Relaxed structures: P63/mmc Ho(10-10) on Ia-3 Dy2O3(110)

4 cells of Ho(10-10) on 1 of Dy2O3(110), with [2-423] along [1-1-1]; the film is strained by +4.0% and −4.7% in the plane and +0.0% along its normal. The learned potential PET-MAD placed the film on the substrate, for up to three pairs of terminations. DFT then relaxed up to 6 Å on each side of the interface, with the rest of the substrate held and the rest of the film rigid, and the same atoms of each slab alone.

The interface (Dy40Ho32O60), relaxed in r2SCAN+rVV10:
132
Lattice="9.1537 0 0 -3.0512 8.6302 0 0 0 43.2" pbc="T T F"
O 0.855 4.252 6.6
O 3.824 2.335 6.662
Dy 4.31 0.214 6.787
O 6.643 5.915 6.818
O 2.444 6.97 6.858
Dy 1.538 2.22 6.967
Dy 4.603 6.518 6.996
Dy -1.241 4.162 7.144
O 2.265 0.017 7.209
O -0.663 1.954 7.17
Dy 1.72 5.336 8.312
O 5.244 7.819 8.549
O 5.243 0.812 8.611
O 4.033 5.219 8.589
Dy -1.712 7.254 8.625
Dy 4.401 2.991 8.701
O 6.592 3.377 8.846
O -0.466 5.39 8.847
O 2.08 3.1 8.886
Dy 7.465 1.255 8.951
O 2.052 6.427 10.337
O -0.734 8.53 10.262
Dy 4.372 6.618 10.381
O -0.462 2.306 10.526
Dy 4.572 0 10.613
Dy -1.512 4.323 10.601
O 6.577 6.33 10.665
Dy 1.731 2.022 10.829
O 4.048 2.21 10.829
O 6.841 0.073 10.924
Dy -1.329 7.412 12.226
O 6.577 3.229 12.302
O 4.048 5.572 12.312
O -0.475 5.248 12.39
Dy 7.825 1.357 12.467
O 2.054 3.459 12.543
Dy 1.722 5.672 12.467
O 0.852 0.805 12.632
O 0.852 7.831 12.621
Dy 4.38 3.375 12.708
O 3.904 8.624 14.015
Dy 7.432 4.454 14.094
O -2.324 6.708 14.104
O 3.779 1.839 14.247
Dy 1.526 2.158 14.335
Dy 4.577 6.473 14.335
O -0.727 2.476 14.424
O 2.324 6.237 14.566
Dy 1.722 8.491 14.576
O 5.25 4.321 14.655
Dy 7.825 0.94 15.963
O 2.199 3.51 16.039
O -0.852 5.114 16.049
O 0.997 0.856 16.127
Dy 4.38 2.958 16.204
Dy -1.722 7.273 16.204
O 0.475 7.698 16.28
O 5.628 1.086 16.369
Dy 1.329 5.533 16.445
O 5.106 7.374 16.358
O 8.157 2.112 17.841
Dy 1.329 2.297 17.831
O 5.375 4.233 17.753
O 2.577 6.612 17.984
Dy 4.577 0 18.072
Dy -1.526 4.315 18.072
O 3.526 2.018 18.161
Dy 4.774 6.334 18.313
O -2.054 6.518 18.303
O 0.727 4.397 18.392
Dy 4.771 3.088 19.706
O 1.001 1.254 19.78
O 0.483 7.555 19.794
O 5.622 0.923 19.884
Dy 7.822 1.344 19.924
Dy 1.725 5.678 19.949
O 5.105 7.767 20.014
O 6.951 3.507 20.074
O 3.898 5.113 20.103
Dy -1.722 7.698 20.163
O 0.876 4.316 21.524
Dy 4.392 0.132 21.622
O 3.799 2.377 21.601
O 6.833 6.188 21.723
Dy 1.544 2.159 21.822
Dy 4.556 6.459 21.823
O 2.31 6.777 21.908
O 8.441 1.899 22.012
Dy -1.325 4.184 22.01
O -0.855 8.628 22.124
Dy 1.672 5.252 23.475
O 3.985 5.207 23.594
Dy -1.686 7.316 23.622
O 5.219 7.688 23.614
O 5.199 0.809 23.672
Dy 4.442 3.046 23.67
O 6.658 3.347 23.668
Dy 7.409 1.131 23.78
O 2.067 3.036 23.819
O -0.576 5.371 23.822
Ho 4.509 6.455 25.381
Ho 7.603 4.27 25.492
Ho 4.626 0.171 25.712
Ho 1.62 2.3 25.776
Ho -1.491 7.69 27.124
Ho 7.703 1.155 27.195
Ho 4.575 3.276 27.25
Ho 1.525 5.562 27.151
Ho 6.142 5.511 28.916
Ho 3.085 1.155 29.048
Ho 0.025 3.368 28.98
Ho 3.104 7.64 28.989
Ho 0.041 0.103 30.087
Ho 6.147 2.267 30.097
Ho 3.084 4.432 30.09
Ho 0.031 6.583 30.074
Ho 4.617 0.107 32.177
Ho 1.566 2.264 32.177
Ho -1.485 4.422 32.177
Ho 4.617 6.579 32.177
Ho 7.668 1.186 33.207
Ho 4.617 3.343 33.207
Ho 1.566 5.501 33.207
Ho -1.486 7.659 33.207
Ho 3.09 1.19 35.222
Ho 0.039 3.347 35.222
Ho 6.141 5.505 35.222
Ho 3.09 7.662 35.222
Ho 0.044 0.113 36.319
Ho 6.146 2.271 36.319
Ho 3.095 4.428 36.319
Ho 0.044 6.586 36.319

The strained slab of P63/mmc Ho(10-10) alone (Ho32), relaxed in r2SCAN+rVV10:
32
Lattice="9.1537 0 0 -3.0512 8.6302 0 0 0 24" pbc="T T F"
Ho 4.572 0.048 6.924
Ho 1.522 2.207 6.924
Ho -1.529 4.365 6.924
Ho 4.573 6.521 6.924
Ho 7.623 1.128 8.023
Ho 4.573 3.285 8.023
Ho 1.521 5.443 8.024
Ho -1.531 7.601 8.024
Ho 3.047 1.127 9.929
Ho -0.004 3.285 9.929
Ho 6.098 5.442 9.929
Ho 3.047 7.6 9.929
Ho -0.005 0.049 10.938
Ho 6.098 2.206 10.938
Ho 3.047 4.364 10.938
Ho -0.005 6.521 10.938
Ho 4.571 0.049 13.103
Ho 1.52 2.207 13.103
Ho -1.531 4.364 13.103
Ho 4.571 6.522 13.103
Ho 7.622 1.128 14.133
Ho 4.57 3.286 14.133
Ho 1.519 5.443 14.133
Ho -1.532 7.601 14.133
Ho 3.044 1.132 16.148
Ho -0.008 3.29 16.148
Ho 6.095 5.447 16.148
Ho 3.044 7.605 16.148
Ho -0.003 0.055 17.245
Ho 6.1 2.213 17.245
Ho 3.049 4.37 17.245
Ho -0.003 6.528 17.245

The interface (Dy40Ho32O60), relaxed in r2SCAN+rVV10:
132
Lattice="9.1537 0 0 -3.0512 8.6302 0 0 0 43.2" pbc="T T F"
O 5.145 0.819 6.667
Dy 1.732 5.115 6.71
O 3.921 5.131 6.749
O 5.414 7.994 6.677
Dy 4.372 2.923 6.911
O -0.434 5.513 6.875
Dy -1.75 7.255 6.928
O 2.042 3.065 6.999
Dy 7.298 1.181 7.088
O 6.482 3.267 7.062
Dy 4.388 6.594 8.292
O -0.758 8.537 8.297
O 2.034 6.392 8.423
Dy -1.495 4.277 8.547
O -0.49 2.267 8.581
Dy 1.499 8.612 8.613
O 6.594 6.322 8.7
O 6.784 0.093 8.948
Dy 1.683 2.012 8.899
O 4.015 2.174 8.938
O 4.064 5.603 10.339
Dy -1.329 7.393 10.313
O 6.587 3.245 10.362
O -0.474 5.253 10.445
Dy 7.806 1.363 10.525
Dy 1.725 5.671 10.541
O 2.048 3.466 10.61
O 0.847 0.788 10.7
O 0.833 7.826 10.684
Dy 4.392 3.39 10.763
O 3.904 8.624 12.075
Dy 7.432 4.454 12.154
O -2.324 6.708 12.164
O 3.779 1.839 12.307
Dy 1.526 2.158 12.395
Dy 4.577 6.473 12.395
O -0.727 2.476 12.484
O 2.324 6.237 12.627
Dy 1.722 8.491 12.636
O 5.25 4.321 12.715
Dy 7.825 0.94 14.023
O 2.199 3.51 14.099
O -0.852 5.114 14.109
O 0.997 0.856 14.187
Dy 4.38 2.958 14.264
Dy -1.722 7.273 14.264
O 0.475 7.698 14.34
O 5.628 1.086 14.429
O 5.106 7.374 14.418
Dy 1.329 5.533 14.505
O 5.375 4.233 15.812
O 8.157 2.112 15.901
Dy 1.329 2.297 15.891
O 2.577 6.612 16.044
Dy 4.577 0 16.132
Dy -1.526 4.315 16.132
O 3.526 2.018 16.221
Dy 4.774 6.334 16.373
O -2.054 6.518 16.363
O 0.727 4.397 16.452
O 0.997 1.256 17.846
Dy 4.774 3.097 17.76
O 0.475 7.545 17.836
O 5.628 0.932 17.924
Dy 7.825 1.357 18.001
Dy 1.722 5.672 18.001
O 5.106 7.774 18.077
O 6.955 3.516 18.155
O 3.904 5.12 18.166
Dy -1.722 7.691 18.241
Dy 4.371 0.143 19.631
O 3.777 2.399 19.636
O 0.859 4.325 19.568
O 6.835 6.161 19.792
Dy 1.526 2.167 19.851
Dy 4.575 6.468 19.874
O 2.32 6.797 19.978
O 8.431 1.92 20.091
Dy -1.319 4.177 20.092
O 2.198 0.018 20.209
Dy 1.721 5.275 21.545
O 5.189 0.795 21.612
O 5.253 7.786 21.596
Dy 4.378 2.988 21.737
O 4.027 5.194 21.673
O 6.597 3.373 21.8
Dy -1.719 7.273 21.761
Dy 7.393 1.173 21.946
O 2.032 3.07 21.877
O -0.487 5.38 21.909
Dy 4.418 6.587 23.408
O -0.806 8.515 23.448
Dy 7.631 4.289 23.544
O 2.048 6.364 23.54
Dy 4.549 0.004 23.644
O -0.609 2.147 23.58
Dy 1.635 2.01 23.739
O 6.638 6.319 23.668
O 6.792 0.04 23.819
O 3.994 2.24 23.775
Ho -1.547 7.47 25.33
Ho 7.638 1.112 25.473
Ho 1.619 5.496 25.525
Ho 4.435 3.054 25.707
Ho -1.505 4.319 27.094
Ho 4.55 6.323 27.11
Ho 1.524 2.21 27.167
Ho 1.447 8.553 27.215
Ho 6.104 2.121 28.912
Ho 6.101 8.556 28.851
Ho 3.016 4.299 29.022
Ho -0.032 6.409 28.983
Ho -0.033 3.17 30.049
Ho 6.08 5.345 30.037
Ho 3.028 1.035 30.064
Ho 3.05 7.516 30.051
Ho 7.608 1.029 32.138
Ho 4.557 3.187 32.138
Ho 1.506 5.344 32.138
Ho -1.545 7.502 32.138
Ho 1.505 2.108 33.169
Ho 7.608 4.266 33.169
Ho 4.556 6.423 33.169
Ho 1.505 8.581 33.169
Ho 6.081 2.112 35.183
Ho 3.03 4.27 35.183
Ho -0.022 6.427 35.183
Ho 6.081 8.585 35.183
Ho 3.035 1.035 36.28
Ho -0.017 3.193 36.28
Ho 6.086 5.35 36.28
Ho 3.035 7.508 36.28
